Relaxed structures from a DFT study of a vacancy on an inner site of N in free-standing monolayer MoSi2N4

They can include metastable forms and reference structures, such as a clean host or a free molecule. Learned potentials proposed many of the starting structures, and made any amorphous part.

A slab (Mo36N143Si72, charge +2, net moment 1 μB), relaxed in r2SCAN+rVV10:
251
Lattice="17.3378 0 0 -8.6689 15.015 0 0 0 23" pbc="T T F"
N 1.441 0.836 8.037
N 4.332 0.835 8.039
N 7.223 0.835 8.039
N 10.114 0.835 8.039
N 13.005 0.835 8.04
N 15.896 0.836 8.037
N 0 3.333 8.037
N 2.891 3.337 8.031
N 5.779 3.337 8.038
N 8.669 3.337 8.038
N 11.558 3.337 8.038
N 14.447 3.337 8.032
N -1.445 5.837 8.039
N 1.445 5.837 8.039
N 4.335 5.839 8.038
N 7.224 5.839 8.038
N 10.113 5.839 8.038
N 13.003 5.839 8.038
N -2.89 8.341 8.039
N 0 8.339 8.041
N 2.89 8.341 8.039
N 5.779 8.342 8.038
N 8.669 8.341 8.038
N 11.558 8.341 8.038
N -4.335 10.844 8.039
N -1.445 10.844 8.04
N 1.445 10.844 8.04
N 4.335 10.844 8.039
N 7.224 10.844 8.038
N 10.113 10.844 8.038
N -5.781 13.348 8.039
N -2.892 13.348 8.041
N 0 13.347 8.04
N 2.891 13.348 8.041
N 5.781 13.348 8.039
N 8.669 13.345 8.031
Si 0 1.668 8.529
Si 2.888 1.67 8.508
Si 5.78 1.669 8.519
Si 8.669 1.669 8.52
Si 11.558 1.669 8.519
Si 14.449 1.67 8.508
Si -1.446 4.169 8.508
Si 1.445 4.169 8.508
Si 4.336 4.172 8.517
Si 7.225 4.171 8.519
Si 10.113 4.171 8.519
Si 13.001 4.172 8.518
Si -2.891 6.673 8.519
Si 0 6.672 8.521
Si 2.891 6.673 8.519
Si 5.78 6.674 8.519
Si 8.669 6.673 8.52
Si 11.557 6.674 8.519
Si -4.335 9.175 8.519
Si -1.445 9.175 8.52
Si 1.445 9.175 8.52
Si 4.335 9.175 8.519
Si 7.224 9.175 8.519
Si 10.113 9.175 8.519
Si -5.78 11.677 8.519
Si -2.89 11.678 8.52
Si 0 11.678 8.521
Si 2.89 11.678 8.52
Si 5.78 11.677 8.519
Si 8.669 11.676 8.517
Si -7.226 14.181 8.508
Si -4.336 14.181 8.521
Si -1.445 14.181 8.52
Si 1.445 14.181 8.52
Si 4.335 14.181 8.521
Si 7.226 14.181 8.508
N 0 1.668 10.278
N 2.876 1.682 10.254
N 5.777 1.669 10.261
N 8.669 1.669 10.262
N 11.561 1.669 10.262
N 14.461 1.682 10.254
N -1.45 4.152 10.254
N 1.45 4.152 10.254
N 4.333 4.17 10.261
N 7.223 4.171 10.262
N 10.114 4.171 10.262
N 13.004 4.17 10.261
N -2.89 6.671 10.261
N 0 6.662 10.263
N 2.889 6.671 10.261
N 5.779 6.673 10.262
N 8.669 6.673 10.262
N 11.558 6.673 10.262
N -4.335 9.175 10.262
N -1.445 9.173 10.262
N 1.445 9.173 10.262
N 4.335 9.175 10.262
N 7.224 9.176 10.262
N 10.113 9.176 10.262
N -5.782 11.68 10.261
N -2.892 11.679 10.262
N 0 11.678 10.262
N 2.892 11.679 10.262
N 5.781 11.68 10.261
N 8.669 11.679 10.261
N -7.243 14.186 10.254
N -4.344 14.186 10.263
N -1.447 14.182 10.262
N 1.447 14.182 10.262
N 4.344 14.186 10.263
N 7.242 14.186 10.254
Mo 0 0 11.5
Mo 2.873 0.009 11.501
Mo 5.775 0.002 11.502
Mo 8.669 0.001 11.502
Mo 11.562 0.002 11.502
Mo 14.464 0.009 11.501
Mo -1.445 2.502 11.501
Mo 1.445 2.503 11.5
Mo 4.333 2.505 11.503
Mo 7.223 2.503 11.503
Mo 10.114 2.503 11.503
Mo 13.004 2.505 11.503
Mo 0 4.986 11.501
Mo 2.891 5.002 11.503
Mo 5.78 5.005 11.503
Mo 8.669 5.005 11.503
Mo 11.558 5.005 11.503
Mo 14.446 5.002 11.503
Mo -4.335 7.507 11.503
Mo -1.445 7.503 11.502
Mo 1.445 7.503 11.502
Mo 4.335 7.507 11.503
Mo 7.224 7.507 11.503
Mo 10.113 7.507 11.503
Mo -5.78 10.01 11.502
Mo -2.891 10.009 11.502
Mo 0 10.008 11.502
Mo 2.89 10.009 11.502
Mo 5.78 10.01 11.502
Mo 8.669 10.009 11.503
Mo -4.339 12.515 11.502
Mo -1.447 12.513 11.502
Mo 1.446 12.513 11.502
Mo 4.338 12.515 11.502
Mo 7.227 12.512 11.503
Mo 10.11 12.512 11.503
N 2.875 1.676 12.738
N 5.777 1.669 12.743
N 8.669 1.669 12.743
N 11.56 1.669 12.743
N 14.462 1.676 12.739
N -1.444 4.154 12.739
N 1.444 4.154 12.738
N 4.335 4.171 12.745
N 7.224 4.171 12.744
N 10.114 4.171 12.744
N 13.002 4.171 12.745
N -2.889 6.671 12.743
N 0 6.661 12.741
N 2.889 6.671 12.743
N 5.779 6.673 12.744
N 8.669 6.673 12.744
N 11.558 6.673 12.744
N -4.335 9.176 12.743
N -1.445 9.173 12.742
N 1.444 9.173 12.742
N 4.335 9.176 12.743
N 7.224 9.176 12.744
N 10.113 9.176 12.744
N -5.781 11.68 12.743
N -2.892 11.68 12.742
N 0 11.678 12.741
N 2.892 11.68 12.742
N 5.78 11.68 12.743
N 8.669 11.677 12.745
N -7.238 14.19 12.738
N -4.345 14.187 12.74
N -1.448 14.182 12.742
N 1.447 14.182 12.742
N 4.345 14.187 12.741
N 7.238 14.189 12.738
Si 0 1.668 14.446
Si 2.895 1.674 14.479
Si 5.78 1.67 14.485
Si 8.669 1.669 14.485
Si 11.557 1.67 14.485
Si 14.442 1.674 14.479
Si -1.453 4.172 14.479
Si 1.453 4.172 14.479
Si 4.339 4.174 14.486
Si 7.225 4.171 14.486
Si 10.112 4.171 14.486
Si 12.998 4.174 14.487
Si -2.892 6.673 14.485
Si 0 6.672 14.48
Si 2.891 6.673 14.485
Si 5.78 6.674 14.486
Si 8.669 6.673 14.485
Si 11.557 6.674 14.486
Si -4.335 9.176 14.485
Si -1.445 9.175 14.483
Si 1.445 9.175 14.483
Si 4.334 9.176 14.485
Si 7.224 9.174 14.485
Si 10.114 9.174 14.485
Si -5.78 11.677 14.485
Si -2.89 11.678 14.483
Si 0 11.678 14.483
Si 2.89 11.678 14.483
Si 5.78 11.677 14.485
Si 8.669 11.672 14.486
Si -7.227 14.173 14.479
Si -4.336 14.181 14.48
Si -1.445 14.181 14.483
Si 1.445 14.181 14.483
Si 4.335 14.181 14.48
Si 7.226 14.173 14.479
N 1.432 0.841 14.935
N 15.905 0.841 14.936
N 0 3.323 14.936
N 4.329 0.836 14.963
N 7.222 0.834 14.966
N 10.115 0.834 14.966
N 13.008 0.836 14.964
N 2.89 3.337 14.966
N 5.78 3.336 14.968
N 8.669 3.336 14.968
N 11.558 3.336 14.969
N 14.447 3.337 14.966
N -1.444 5.833 14.964
N 1.444 5.833 14.964
N 4.334 5.839 14.968
N 7.224 5.839 14.967
N 10.114 5.839 14.968
N 13.003 5.839 14.968
N -2.889 8.34 14.966
N 0 8.338 14.963
N 2.889 8.34 14.966
N 5.779 8.342 14.968
N 8.669 8.342 14.967
N 11.559 8.342 14.968
N -4.336 10.845 14.966
N -1.446 10.844 14.964
N 1.445 10.844 14.964
N 4.335 10.845 14.966
N 7.224 10.844 14.968
N 10.114 10.844 14.968
N -2.893 13.348 14.964
N 0 13.347 14.964
N 2.892 13.348 14.964
N 8.669 13.346 14.966
N -5.784 13.35 14.963
N 5.783 13.35 14.964

A slab (Mo36N143Si72, charge +1), relaxed in r2SCAN+rVV10:
251
Lattice="17.3378 0 0 -8.6689 15.015 0 0 0 23" pbc="T T F"
N 1.441 0.836 8.032
N 4.332 0.835 8.034
N 7.223 0.835 8.032
N 10.114 0.835 8.032
N 13.005 0.835 8.034
N 15.896 0.836 8.032
N 0 3.333 8.032
N 2.891 3.337 8.026
N 5.779 3.337 8.031
N 8.669 3.337 8.031
N 11.558 3.337 8.031
N 14.447 3.337 8.026
N -1.445 5.837 8.034
N 1.445 5.837 8.034
N 4.335 5.839 8.031
N 7.224 5.839 8.031
N 10.113 5.839 8.031
N 13.003 5.839 8.031
N -2.89 8.341 8.032
N 0 8.339 8.034
N 2.89 8.341 8.032
N 5.779 8.342 8.031
N 8.669 8.342 8.031
N 11.558 8.342 8.031
N -4.336 10.845 8.032
N -1.446 10.844 8.033
N 1.445 10.844 8.033
N 4.335 10.845 8.032
N 7.224 10.844 8.031
N 10.113 10.844 8.031
N -5.782 13.348 8.034
N -2.892 13.348 8.034
N 0 13.347 8.033
N 2.892 13.348 8.034
N 5.781 13.348 8.034
N 8.669 13.345 8.026
Si 0 1.668 8.531
Si 2.888 1.67 8.51
Si 5.78 1.67 8.521
Si 8.669 1.669 8.521
Si 11.557 1.67 8.521
Si 14.449 1.67 8.51
Si -1.446 4.169 8.51
Si 1.445 4.169 8.51
Si 4.337 4.172 8.519
Si 7.225 4.172 8.52
Si 10.113 4.172 8.521
Si 13.001 4.172 8.519
Si -2.891 6.673 8.521
Si 0 6.672 8.523
Si 2.891 6.673 8.521
Si 5.78 6.674 8.52
Si 8.669 6.673 8.521
Si 11.557 6.674 8.52
Si -4.335 9.175 8.52
Si -1.445 9.175 8.521
Si 1.445 9.175 8.521
Si 4.335 9.175 8.521
Si 7.224 9.175 8.52
Si 10.113 9.175 8.52
Si -5.78 11.677 8.521
Si -2.89 11.678 8.521
Si 0 11.678 8.522
Si 2.89 11.678 8.522
Si 5.78 11.677 8.521
Si 8.669 11.676 8.519
Si -7.226 14.181 8.51
Si -4.336 14.181 8.523
Si -1.445 14.181 8.521
Si 1.445 14.181 8.522
Si 4.335 14.181 8.523
Si 7.226 14.181 8.51
N 0 1.668 10.276
N 2.876 1.682 10.252
N 5.777 1.669 10.258
N 8.669 1.669 10.258
N 11.56 1.669 10.258
N 14.461 1.682 10.253
N -1.451 4.152 10.252
N 1.45 4.152 10.252
N 4.333 4.17 10.258
N 7.224 4.171 10.258
N 10.114 4.171 10.258
N 13.004 4.17 10.258
N -2.89 6.671 10.258
N 0 6.663 10.26
N 2.889 6.671 10.258
N 5.779 6.673 10.258
N 8.669 6.673 10.258
N 11.558 6.673 10.258
N -4.335 9.175 10.258
N -1.445 9.173 10.258
N 1.445 9.173 10.258
N 4.335 9.176 10.258
N 7.224 9.176 10.258
N 10.113 9.176 10.258
N -5.781 11.68 10.258
N -2.892 11.679 10.258
N 0 11.678 10.259
N 2.892 11.68 10.259
N 5.781 11.68 10.258
N 8.669 11.679 10.258
N -7.243 14.185 10.252
N -4.344 14.186 10.26
N -1.447 14.182 10.258
N 1.447 14.182 10.259
N 4.343 14.186 10.261
N 7.242 14.185 10.252
Mo 0 0 11.501
Mo 2.874 0.009 11.501
Mo 5.776 0.002 11.501
Mo 8.669 0.001 11.502
Mo 11.562 0.002 11.501
Mo 14.463 0.009 11.501
Mo -1.445 2.503 11.501
Mo 1.445 2.503 11.501
Mo 4.334 2.505 11.502
Mo 7.224 2.503 11.502
Mo 10.114 2.503 11.502
Mo 13.004 2.505 11.503
Mo 0 4.987 11.501
Mo 2.891 5.003 11.502
Mo 5.78 5.005 11.502
Mo 8.669 5.005 11.502
Mo 11.558 5.005 11.502
Mo 14.446 5.003 11.503
Mo -4.335 7.507 11.502
Mo -1.445 7.504 11.501
Mo 1.445 7.504 11.501
Mo 4.335 7.507 11.502
Mo 7.224 7.507 11.502
Mo 10.113 7.507 11.502
Mo -5.78 10.01 11.502
Mo -2.89 10.01 11.501
Mo 0 10.009 11.501
Mo 2.89 10.01 11.501
Mo 5.779 10.01 11.502
Mo 8.669 10.009 11.502
Mo -4.338 12.514 11.501
Mo -1.446 12.513 11.501
Mo 1.446 12.513 11.501
Mo 4.337 12.514 11.501
Mo 7.226 12.512 11.502
Mo 10.111 12.512 11.502
N 2.876 1.676 12.739
N 5.777 1.669 12.745
N 8.669 1.669 12.746
N 11.56 1.669 12.745
N 14.461 1.676 12.74
N -1.445 4.156 12.739
N 1.445 4.156 12.739
N 4.335 4.171 12.747
N 7.224 4.171 12.746
N 10.114 4.171 12.746
N 13.002 4.171 12.747
N -2.889 6.672 12.745
N 0 6.662 12.742
N 2.889 6.672 12.745
N 5.779 6.673 12.746
N 8.669 6.673 12.746
N 11.558 6.673 12.746
N -4.335 9.176 12.746
N -1.445 9.173 12.744
N 1.444 9.173 12.744
N 4.334 9.176 12.746
N 7.224 9.176 12.746
N 10.113 9.176 12.746
N -5.78 11.68 12.745
N -2.892 11.68 12.744
N 0 11.678 12.744
N 2.892 11.68 12.744
N 5.78 11.68 12.745
N 8.669 11.677 12.747
N -7.237 14.188 12.739
N -4.345 14.187 12.742
N -1.447 14.182 12.744
N 1.447 14.182 12.745
N 4.344 14.187 12.743
N 7.237 14.188 12.739
Si 0 1.668 14.416
Si 2.894 1.674 14.476
Si 5.78 1.67 14.482
Si 8.669 1.669 14.483
Si 11.557 1.67 14.483
Si 14.443 1.674 14.477
Si -1.452 4.172 14.476
Si 1.452 4.172 14.476
Si 4.339 4.174 14.484
Si 7.225 4.172 14.483
Si 10.112 4.172 14.483
Si 12.998 4.174 14.484
Si -2.892 6.673 14.482
Si 0 6.672 14.478
Si 2.891 6.673 14.482
Si 5.78 6.674 14.483
Si 8.669 6.673 14.483
Si 11.557 6.674 14.483
Si -4.335 9.176 14.482
Si -1.445 9.175 14.481
Si 1.445 9.175 14.481
Si 4.335 9.176 14.482
Si 7.224 9.174 14.483
Si 10.113 9.174 14.483
Si -5.78 11.677 14.482
Si -2.89 11.679 14.481
Si 0 11.678 14.48
Si 2.89 11.679 14.481
Si 5.78 11.677 14.482
Si 8.669 11.672 14.484
Si -7.227 14.174 14.476
Si -4.336 14.181 14.478
Si -1.445 14.181 14.481
Si 1.445 14.181 14.481
Si 4.335 14.181 14.478
Si 7.227 14.174 14.476
N 1.43 0.842 14.934
N 15.907 0.842 14.934
N 0 3.32 14.934
N 4.328 0.836 14.968
N 7.222 0.834 14.972
N 10.115 0.834 14.972
N 13.009 0.836 14.969
N 2.89 3.337 14.97
N 5.779 3.337 14.974
N 8.669 3.336 14.974
N 11.558 3.337 14.974
N 14.447 3.337 14.97
N -1.444 5.833 14.968
N 1.443 5.833 14.968
N 4.334 5.839 14.974
N 7.224 5.839 14.973
N 10.114 5.839 14.973
N 13.003 5.839 14.974
N -2.889 8.34 14.972
N 0 8.338 14.969
N 2.889 8.34 14.972
N 5.779 8.342 14.973
N 8.669 8.342 14.973
N 11.559 8.342 14.973
N -4.336 10.845 14.972
N -1.446 10.844 14.97
N 1.445 10.844 14.97
N 4.335 10.845 14.972
N 7.224 10.844 14.974
N 10.114 10.844 14.974
N -2.893 13.349 14.969
N 0 13.347 14.97
N 2.893 13.349 14.969
N 8.669 13.346 14.97
N -5.784 13.351 14.968
N 5.784 13.351 14.969

A slab (Mo36N143Si72, charge +1, net moment 2 μB), relaxed in r2SCAN+rVV10:
251
Lattice="17.3378 0 0 -8.6689 15.015 0 0 0 23" pbc="T T F"
N 1.439 0.84 8.044
N 4.332 0.836 8.033
N 7.222 0.834 8.031
N 10.111 0.834 8.029
N 13 0.834 8.025
N 15.895 0.84 8.042
N -0.002 3.335 8.039
N 2.889 3.34 8.031
N 5.779 3.337 8.031
N 8.667 3.337 8.03
N 11.556 3.337 8.028
N 14.446 3.34 8.026
N -1.446 5.843 8.024
N 1.444 5.84 8.03
N 4.334 5.84 8.031
N 7.223 5.84 8.031
N 10.112 5.84 8.03
N 13.001 5.842 8.027
N -2.891 8.346 8.029
N -0.001 8.343 8.032
N 2.89 8.343 8.031
N 5.779 8.343 8.032
N 8.668 8.344 8.032
N 11.557 8.344 8.031
N -4.337 10.848 8.032
N -1.446 10.846 8.032
N 1.445 10.845 8.032
N 4.335 10.847 8.033
N 7.224 10.847 8.033
N 10.112 10.847 8.033
N -2.893 13.349 8.034
N -0.002 13.347 8.032
N 2.89 13.348 8.033
N 8.667 13.35 8.035
N -5.784 13.351 8.038
N 5.781 13.351 8.036
Si 2.887 1.673 8.516
Si 5.779 1.669 8.519
Si 8.667 1.668 8.518
Si 11.556 1.669 8.515
Si 14.445 1.672 8.511
Si -1.446 4.174 8.516
Si 1.442 4.172 8.523
Si 4.334 4.172 8.519
Si 7.223 4.171 8.519
Si 10.112 4.172 8.517
Si 13.001 4.173 8.515
Si -2.891 6.676 8.514
Si -0.001 6.674 8.518
Si 2.889 6.674 8.518
Si 5.779 6.675 8.519
Si 8.668 6.675 8.519
Si 11.557 6.675 8.517
Si -4.336 9.178 8.518
Si -1.446 9.177 8.518
Si 1.445 9.177 8.519
Si 4.334 9.177 8.52
Si 7.224 9.178 8.52
Si 10.113 9.178 8.52
Si -5.781 11.681 8.522
Si -2.891 11.68 8.52
Si -0.001 11.679 8.52
Si 2.89 11.68 8.52
Si 5.78 11.681 8.521
Si 8.668 11.681 8.522
Si -7.229 14.186 8.522
Si -4.337 14.184 8.523
Si -1.446 14.182 8.52
Si 1.444 14.181 8.519
Si 4.334 14.183 8.52
Si 7.225 14.187 8.524
Si -0.003 1.674 8.552
N 14.434 1.663 10.248
N -1.443 4.183 10.249
N -0.003 1.675 10.296
N 2.89 1.673 10.256
N 5.782 1.666 10.258
N 8.667 1.667 10.257
N 11.551 1.666 10.254
N 1.441 4.167 10.257
N 4.336 4.17 10.257
N 7.224 4.171 10.258
N 10.111 4.171 10.256
N 12.998 4.173 10.252
N -2.891 6.678 10.253
N 0 6.67 10.258
N 2.89 6.673 10.256
N 5.779 6.674 10.258
N 8.668 6.675 10.257
N 11.557 6.676 10.256
N -4.336 9.179 10.257
N -1.445 9.177 10.257
N 1.445 9.176 10.258
N 4.335 9.177 10.258
N 7.224 9.178 10.259
N 10.113 9.178 10.258
N -5.78 11.681 10.261
N -2.891 11.68 10.259
N 0 11.678 10.258
N 2.891 11.679 10.259
N 5.781 11.682 10.26
N 8.669 11.683 10.261
N -7.241 14.189 10.263
N -4.338 14.183 10.262
N -1.446 14.18 10.259
N 1.444 14.18 10.258
N 4.337 14.182 10.26
N 7.238 14.191 10.263
Mo 0.012 0.015 11.528
Mo 2.885 0.004 11.506
Mo 5.78 -0.001 11.501
Mo 8.669 -0.001 11.499
Mo 11.557 0 11.499
Mo 14.453 0.005 11.5
Mo 1.47 2.481 11.51
Mo 4.342 2.502 11.501
Mo 7.225 2.502 11.5
Mo 10.111 2.502 11.498
Mo 12.991 2.502 11.494
Mo 15.855 2.502 11.486
Mo -0.001 4.995 11.496
Mo 2.891 5.002 11.496
Mo 5.781 5.005 11.499
Mo 8.668 5.006 11.498
Mo 11.555 5.006 11.496
Mo 14.443 5.009 11.491
Mo -4.336 7.51 11.497
Mo -1.445 7.506 11.497
Mo 1.445 7.505 11.498
Mo 4.334 7.508 11.499
Mo 7.224 7.509 11.499
Mo 10.113 7.509 11.499
Mo -5.78 10.012 11.501
Mo -2.89 10.01 11.499
Mo 0 10.01 11.499
Mo 2.89 10.01 11.499
Mo 5.78 10.012 11.5
Mo 8.669 10.011 11.501
Mo -7.225 12.515 11.505
Mo -4.335 12.514 11.502
Mo -1.445 12.512 11.5
Mo 1.445 12.512 11.499
Mo 4.335 12.514 11.5
Mo 7.228 12.516 11.502
N 2.905 1.665 12.746
N 5.783 1.666 12.744
N 8.669 1.667 12.741
N 11.554 1.667 12.74
N 14.43 1.671 12.732
N -1.46 4.168 12.722
N 1.456 4.161 12.727
N 4.338 4.172 12.74
N 7.225 4.171 12.74
N 10.112 4.171 12.739
N 12.999 4.173 12.735
N -2.891 6.674 12.737
N 0 6.667 12.736
N 2.889 6.672 12.739
N 5.779 6.674 12.74
N 8.669 6.674 12.74
N 11.558 6.674 12.738
N -4.334 9.176 12.74
N -1.444 9.174 12.739
N 1.445 9.174 12.739
N 4.335 9.176 12.741
N 7.224 9.177 12.741
N 10.114 9.177 12.741
N -5.778 11.679 12.744
N -2.889 11.678 12.741
N 0 11.677 12.74
N 2.89 11.678 12.74
N 5.78 11.681 12.742
N 8.669 11.678 12.744
N -7.224 14.179 12.747
N -4.336 14.181 12.745
N -1.445 14.18 12.742
N 1.445 14.18 12.741
N 4.338 14.182 12.74
N 7.233 14.181 12.738
Si 0.009 1.661 14.26
Si 2.89 1.665 14.482
Si 5.78 1.666 14.483
Si 8.671 1.667 14.48
Si 11.562 1.667 14.48
Si 14.452 1.669 14.466
Si -1.448 4.161 14.456
Si 1.45 4.161 14.462
Si 4.337 4.169 14.479
Si 7.225 4.169 14.479
Si 10.115 4.169 14.477
Si 13.003 4.169 14.473
Si -2.888 6.668 14.476
Si 0 6.665 14.473
Si 2.889 6.668 14.477
Si 5.78 6.672 14.479
Si 8.67 6.672 14.479
Si 11.56 6.672 14.477
Si -4.333 9.173 14.479
Si -1.443 9.172 14.478
Si 1.445 9.172 14.478
Si 4.335 9.174 14.48
Si 7.224 9.175 14.48
Si 10.115 9.174 14.48
Si -5.778 11.678 14.483
Si -2.888 11.676 14.48
Si 0.001 11.676 14.479
Si 2.891 11.677 14.479
Si 5.781 11.68 14.481
Si 8.67 11.676 14.483
Si -7.223 14.181 14.486
Si -4.333 14.18 14.484
Si -1.443 14.179 14.481
Si 1.447 14.179 14.48
Si 4.338 14.182 14.479
Si 7.23 14.182 14.476
N 1.425 0.844 14.919
N 15.922 0.848 14.896
N 0.002 3.303 14.88
N 4.334 0.832 14.976
N 7.226 0.832 14.969
N 10.116 0.832 14.968
N 13.01 0.834 14.969
N 2.892 3.334 14.964
N 5.781 3.335 14.968
N 8.67 3.335 14.967
N 11.559 3.335 14.965
N 14.448 3.334 14.959
N -1.442 5.827 14.96
N 1.444 5.827 14.96
N 4.335 5.837 14.967
N 7.225 5.838 14.966
N 10.115 5.838 14.965
N 13.004 5.837 14.964
N -2.888 8.337 14.966
N 0.001 8.334 14.964
N 2.89 8.337 14.966
N 5.78 8.34 14.967
N 8.669 8.341 14.967
N 11.56 8.34 14.967
N -4.333 10.842 14.968
N -1.443 10.841 14.966
N 1.446 10.841 14.966
N 4.336 10.844 14.967
N 7.225 10.843 14.969
N 10.115 10.843 14.97
N -5.779 13.347 14.974
N -2.888 13.344 14.968
N 0.002 13.344 14.967
N 2.893 13.346 14.967
N 8.671 13.345 14.97
N 5.785 13.351 14.968
